Relaxed structures: P63mc ZnO(10-10) on R-3 MgTiO3(01-12)

3 cells of ZnO(10-10) on 2 of MgTiO3(01-12), with [0001] along [01-1-1]; the film is strained by +4.7% and +4.0% in the plane and −4.8% along its normal. The learned potential PET-MAD placed the film on the substrate, for up to three pairs of terminations. DFT then relaxed up to 6 Å on each side of the interface, with the rest of the substrate held and the rest of the film rigid, and the same atoms of each slab alone.

The interface (20 Mg, 108 O, 20 Ti and 48 Zn atoms), relaxed in r2SCAN+rVV10:
196
Lattice="0 5.4458 0 -10.0892 0 0 0 0 51.2" pbc="T T F"
O -5.751 3.89 6.58
O -0.706 3.89 6.58
O -6.65 1.094 6.705
O -1.605 1.094 6.705
Mg -7.435 2.95 7.01
Mg -2.391 2.95 7.01
Ti -5.234 0.079 7.105
Ti -0.189 0.079 7.105
O -9.027 1.642 7.575
O -3.982 1.642 7.575
O -8.505 4.521 7.727
O -3.46 4.521 7.727
Ti -7.674 0.558 8.459
Ti -2.629 0.558 8.459
Mg -10.023 3.153 8.47
Mg -4.978 3.153 8.47
O -5.886 5.251 8.827
O -0.841 5.251 8.827
O -6.851 2.476 8.95
O -1.806 2.476 8.95
O -8.28 0.663 10.213
O -3.236 0.663 10.213
O -9.241 3.347 10.35
O -4.196 3.347 10.35
Ti -7.554 2.595 10.646
Ti -2.51 2.595 10.646
Mg -5.049 5.286 10.666
Mg -0.004 5.286 10.666
O -6.578 3.998 11.386
O -1.534 3.998 11.386
O -6.029 1.432 11.472
O -0.984 1.432 11.472
Mg -7.567 0.131 12.197
Mg -2.522 0.131 12.197
Ti -5.045 2.844 12.203
Ti 0 2.844 12.203
O -8.409 2.078 12.491
O -3.364 2.078 12.491
O -9.393 4.775 12.606
O -4.348 4.775 12.606
O -5.741 2.989 13.931
O -0.697 2.989 13.931
O -6.725 0.241 14.046
O -1.681 0.241 14.046
Mg -7.567 2.188 14.341
Mg -2.522 2.188 14.341
Ti -5.045 4.92 14.335
Ti 0 4.92 14.335
O -9.105 0.886 15.066
O -4.061 0.886 15.066
O -8.551 3.769 15.163
O -3.506 3.769 15.163
Mg -5.045 2.467 15.888
Mg 0 2.467 15.888
Ti -7.567 5.181 15.894
Ti -2.522 5.181 15.894
O -5.886 4.414 16.183
O -0.842 4.414 16.183
O -6.87 1.666 16.298
O -1.826 1.666 16.298
O -8.264 5.325 17.623
O -3.219 5.325 17.623
O -9.247 2.578 17.738
O -4.203 2.578 17.738
Ti -7.567 1.811 18.027
Ti -2.522 1.811 18.027
Mg -5.045 4.525 18.033
Mg 0 4.525 18.033
O -1.544 3.217 18.741
O -6.585 3.218 18.75
O -6.031 0.658 18.852
O -0.991 0.654 18.851
Ti -5.05 2.068 19.575
Ti -0.001 2.061 19.567
Mg -7.561 4.805 19.593
Mg -2.526 4.789 19.595
O -8.415 1.305 19.881
O -3.378 1.299 19.886
O -9.386 4.003 20.002
O -4.365 4 20.04
O -0.738 2.204 21.248
O -5.767 2.182 21.275
O -1.685 4.831 21.446
O -6.761 4.897 21.469
Mg -2.572 1.433 21.74
Ti -10.041 4.141 21.735
Mg -7.597 1.418 21.768
Ti -5.074 4.146 21.769
O -9.118 0.134 22.517
O -4.102 0.086 22.558
O -8.599 2.984 22.583
O -3.56 2.999 22.674
Mg -5.115 1.716 23.121
Mg -0.111 1.711 23.098
Ti -2.431 4.436 23.309
Ti -7.543 4.444 23.376
O -1.813 0.834 23.531
O -6.034 3.495 23.481
O -0.827 3.543 23.517
O -6.775 0.747 23.773
O -8.657 4.396 25.131
O -2.438 4.394 25.287
Zn -2.293 1.023 25.373
Zn -8.834 0.799 25.613
Zn -5.807 0.814 25.566
Zn -0.508 3.692 25.707
O -4.011 1.64 26.026
O -0.455 1.655 25.953
O -5.63 4.463 26.037
Zn -3.966 3.628 26.216
O -7.362 1.694 26.382
Zn -7.279 3.619 26.355
O -0.53 4.338 27.713
Zn -3.929 0.883 27.944
Zn -0.573 0.899 27.891
O -3.82 4.359 28.101
Zn -7.291 0.897 28.19
O -7.376 4.378 28.193
O -2.215 1.619 28.705
O -9.055 1.628 28.78
O -5.564 1.658 28.775
Zn -9.078 3.626 28.787
Zn -2.137 3.639 28.753
Zn -5.574 3.687 28.763
Zn -8.967 0.909 30.611
Zn -5.604 0.909 30.611
Zn -2.241 0.909 30.611
O -8.966 4.345 30.639
O -5.603 4.345 30.639
O -2.24 4.345 30.639
O -7.285 1.623 31.421
O -3.922 1.623 31.421
O -0.559 1.623 31.421
Zn -7.285 3.632 31.448
Zn -3.922 3.632 31.448
Zn -0.559 3.632 31.448
Zn -7.285 0.909 33.277
Zn -3.922 0.909 33.277
Zn -0.559 0.909 33.277
O -7.285 4.345 33.305
O -3.922 4.345 33.305
O -0.559 4.345 33.305
O -8.967 1.623 34.086
O -5.604 1.623 34.086
O -2.24 1.623 34.086
Zn -8.966 3.632 34.114
Zn -5.603 3.632 34.114
Zn -2.24 3.632 34.114
Zn -8.967 0.909 35.943
Zn -5.604 0.909 35.943
Zn -2.241 0.909 35.943
O -8.966 4.345 35.971
O -5.603 4.345 35.971
O -2.24 4.345 35.971
O -7.285 1.623 36.752
O -3.922 1.623 36.752
O -0.559 1.623 36.752
Zn -7.285 3.632 36.78
Zn -3.922 3.632 36.78
Zn -0.559 3.632 36.78
Zn -7.285 0.909 38.609
Zn -3.922 0.909 38.609
Zn -0.559 0.909 38.609
O -7.285 4.345 38.637
O -3.922 4.345 38.637
O -0.559 4.345 38.637
O -8.967 1.623 39.418
O -5.604 1.623 39.418
O -2.24 1.623 39.418
Zn -8.966 3.632 39.446
Zn -5.603 3.632 39.446
Zn -2.24 3.632 39.446
Zn -8.968 0.93 41.295
Zn -5.605 0.93 41.295
Zn -2.242 0.93 41.295
O -8.967 4.355 41.304
O -5.605 4.355 41.304
O -2.241 4.355 41.304
Zn -7.286 3.616 42.041
Zn -3.923 3.616 42.041
Zn -0.56 3.616 42.041
O -7.286 1.628 42.061
O -3.923 1.628 42.061
O -0.56 1.628 42.061
Zn -7.288 0.918 44.022
Zn -3.925 0.918 44.022
Zn -0.562 0.918 44.022
O -7.29 4.339 43.968
O -3.927 4.339 43.968
O -0.564 4.339 43.968
Zn -8.972 3.469 44.411
Zn -5.609 3.469 44.411
Zn -2.246 3.469 44.411
O -8.969 1.62 44.64
O -5.606 1.62 44.64
O -2.243 1.62 44.64

The strained slab of P63mc ZnO(10-10) alone (48 O and 48 Zn atoms), relaxed in r2SCAN+rVV10:
96
Lattice="0 5.4458 0 -10.0892 0 0 0 0 33.6" pbc="T T F"
O -8.969 4.343 7.188
O -5.607 4.344 7.19
O -2.244 4.344 7.188
Zn -8.972 0.747 7.418
Zn -5.609 0.747 7.419
Zn -2.245 0.747 7.418
Zn -7.288 3.64 7.807
Zn -3.925 3.64 7.806
Zn -0.562 3.641 7.807
O -7.29 1.617 7.862
O -3.926 1.616 7.862
O -0.564 1.618 7.862
Zn -7.288 0.893 9.789
Zn -3.925 0.893 9.789
Zn -0.562 0.894 9.788
O -7.286 4.35 9.767
O -3.924 4.351 9.765
O -0.562 4.351 9.766
O -8.969 1.632 10.526
O -5.606 1.632 10.526
O -2.244 1.632 10.526
Zn -8.969 3.653 10.534
Zn -5.605 3.653 10.534
Zn -2.243 3.652 10.534
Zn -8.968 0.911 12.383
Zn -5.605 0.911 12.383
Zn -2.242 0.911 12.383
O -8.967 4.346 12.411
O -5.604 4.346 12.411
O -2.241 4.346 12.411
O -7.286 1.625 13.193
O -3.923 1.625 13.193
O -0.56 1.625 13.193
Zn -7.286 3.633 13.22
Zn -3.923 3.633 13.22
Zn -0.56 3.633 13.22
Zn -7.286 0.911 15.049
Zn -3.923 0.911 15.049
Zn -0.56 0.911 15.049
O -7.286 4.346 15.077
O -3.923 4.346 15.077
O -0.56 4.346 15.077
O -8.967 1.625 15.858
O -5.605 1.625 15.858
O -2.241 1.625 15.858
Zn -8.967 3.633 15.886
Zn -5.604 3.633 15.886
Zn -2.241 3.633 15.886
Zn -8.968 0.911 17.715
Zn -5.605 0.911 17.715
Zn -2.242 0.911 17.715
O -8.967 4.346 17.743
O -5.604 4.346 17.743
O -2.241 4.346 17.743
O -7.286 1.625 18.524
O -3.923 1.625 18.524
O -0.56 1.625 18.524
Zn -7.286 3.633 18.552
Zn -3.923 3.633 18.552
Zn -0.56 3.633 18.552
Zn -7.286 0.911 20.381
Zn -3.923 0.911 20.381
Zn -0.56 0.911 20.381
O -7.286 4.346 20.409
O -3.923 4.346 20.409
O -0.56 4.346 20.409
O -8.967 1.625 21.19
O -5.605 1.625 21.19
O -2.241 1.625 21.19
Zn -8.967 3.633 21.218
Zn -5.604 3.633 21.218
Zn -2.241 3.633 21.218
Zn -8.969 0.931 23.067
Zn -5.606 0.931 23.067
Zn -2.243 0.931 23.067
O -8.968 4.356 23.076
O -5.605 4.356 23.076
O -2.242 4.356 23.076
O -7.287 1.629 23.833
O -3.924 1.629 23.833
O -0.561 1.629 23.833
Zn -7.287 3.617 23.813
Zn -3.924 3.617 23.813
Zn -0.561 3.617 23.813
O -7.291 4.341 25.74
O -3.928 4.341 25.74
O -0.565 4.341 25.74
Zn -7.289 0.919 25.794
Zn -3.926 0.919 25.794
Zn -0.563 0.919 25.794
Zn -8.973 3.47 26.183
Zn -5.61 3.47 26.183
Zn -2.247 3.47 26.183
O -8.97 1.621 26.412
O -5.607 1.621 26.412
O -2.244 1.621 26.412
